Relaxed structures: P-1 CaGe2O5(100) on I-42d SiO2(110)

2 cells of CaGe2O5(100) on 3 of SiO2(110), with [001] along [1-10]; the film is strained by +4.6% and −1.2% in the plane and −1.1% along its normal. The learned potential PET-MAD placed the film on the substrate, for up to three pairs of terminations. DFT then relaxed up to 6 Å on each side of the interface, with the rest of the substrate held and the rest of the film rigid, and the same atoms of each slab alone.

The strained slab of P-1 CaGe2O5(100) alone (16 Ca, 32 Ge and 80 O atoms), relaxed in r2SCAN+rVV10:
128
Lattice="4.7502 5.0174 0 -10.3247 5.0174 0 0 0 33.6" pbc="T T F"
O -2.298 3.521 7.2
O -7.46 6.03 7.201
O 0.302 2.267 7.527
O -4.861 4.776 7.527
Ge -3.734 3.624 8.133
Ge -8.896 6.133 8.133
Ge -1.004 3.09 8.376
O -0.361 4.764 8.359
Ge -6.165 5.6 8.375
O -5.523 7.273 8.358
O 0.041 7.248 8.514
O -5.121 9.757 8.515
O -2.162 1.639 8.987
O -7.324 4.148 8.987
Ge 0.953 5.747 9.023
Ge -4.208 8.256 9.023
O 2.072 4.316 9.419
O -3.089 6.825 9.419
O -3.142 4.049 9.848
O -8.304 6.558 9.848
O -0.361 2.84 10.261
O -5.523 5.349 10.26
Ge 1.373 3.077 10.405
Ca 3.878 5.387 10.39
Ge -3.789 5.586 10.405
Ca -1.284 7.896 10.39
O 0.241 5.818 10.76
O -4.921 8.326 10.76
O 2.129 3.355 11.956
Ca -1.471 3.947 12.035
O -3.034 5.863 11.956
Ca -6.633 6.456 12.035
O -2.102 1.581 12.274
O -7.264 4.09 12.274
Ge 0.904 6.385 12.287
Ge -4.258 8.894 12.287
O -4.794 2.828 12.469
O -9.956 5.337 12.469
O -0.072 2.667 13.418
O 0.416 5.127 13.403
O -5.234 5.175 13.418
O -4.747 7.635 13.403
Ge -0.866 1.06 13.754
Ge -6.028 3.569 13.754
Ge 1.508 3.569 13.754
Ge -3.654 6.078 13.754
O -2.561 4.521 14.104
O 3.089 4.472 14.088
O -7.723 7.029 14.104
O -2.073 6.981 14.088
O -2.1 1.821 15.048
O -7.263 4.33 15.048
O 0.382 0.572 15.219
O -4.781 3.081 15.219
Ge -3.033 3.294 15.277
Ge -8.195 5.803 15.277
Ca -0.705 5.682 15.415
Ca -5.868 8.191 15.415
O 0.916 3.674 15.601
O -4.246 6.183 15.601
O -2.314 3.882 16.786
O -7.476 6.39 16.786
Ca -0.69 1.869 16.972
Ca -5.853 4.378 16.972
Ge 1.636 4.26 17.11
Ge -3.526 6.768 17.11
O 3.385 4.473 17.168
O -1.777 6.982 17.168
O 0.704 5.732 17.338
O -4.459 8.241 17.338
O 1.164 3.033 18.282
O -4.485 3.081 18.297
O -3.998 5.541 18.282
O -9.647 5.59 18.297
Ge -2.905 3.984 18.634
Ge -8.067 6.493 18.634
Ge -0.529 6.493 18.633
Ge -5.692 9.002 18.633
O -1.812 2.427 18.983
O -6.974 4.936 18.983
O -1.324 4.887 18.967
O -6.486 7.396 18.967
O 3.399 4.745 19.927
O -1.763 7.253 19.927
O 0.718 6.005 20.099
O -4.444 8.513 20.099
Ge -2.284 1.2 20.156
Ge -7.446 3.709 20.156
Ca 0.044 3.588 20.294
Ca -5.119 6.097 20.294
O -3.497 4.089 20.48
O -8.659 6.597 20.48
O -1.596 1.8 21.67
O -6.758 4.309 21.67
Ca -0.315 7.349 21.856
Ca -5.477 9.858 21.856
Ge -2.797 4.718 21.971
O -1.045 4.936 22.019
Ge -7.959 7.227 21.971
O -6.207 7.444 22.019
O 1.479 3.71 22.187
O -3.683 6.219 22.187
O -3.22 3.471 23.117
O -8.382 5.98 23.117
O 0.995 5.997 23.303
O -4.167 8.506 23.303
Ge 0.138 4.42 23.408
Ge -5.024 6.928 23.408
Ge -2.106 1.913 23.599
Ge -7.269 4.422 23.599
O -0.409 2.76 23.753
O -5.572 5.269 23.753
O 3.668 5.313 23.802
O -1.495 7.822 23.802
O -0.903 5.085 24.838
O -6.065 7.593 24.838
Ca 0.937 1.458 25.147
Ca -4.226 3.966 25.147
Ge 3.438 4.136 25.112
Ge -1.724 6.644 25.112
O -2.579 2.219 25.313
O -7.742 4.728 25.313
O 1.74 3.784 25.372
O -3.423 6.292 25.372
Ca 0.907 5.765 26.203
Ca -4.255 8.274 26.203
O 4.418 4.817 26.393
O -0.745 7.325 26.393
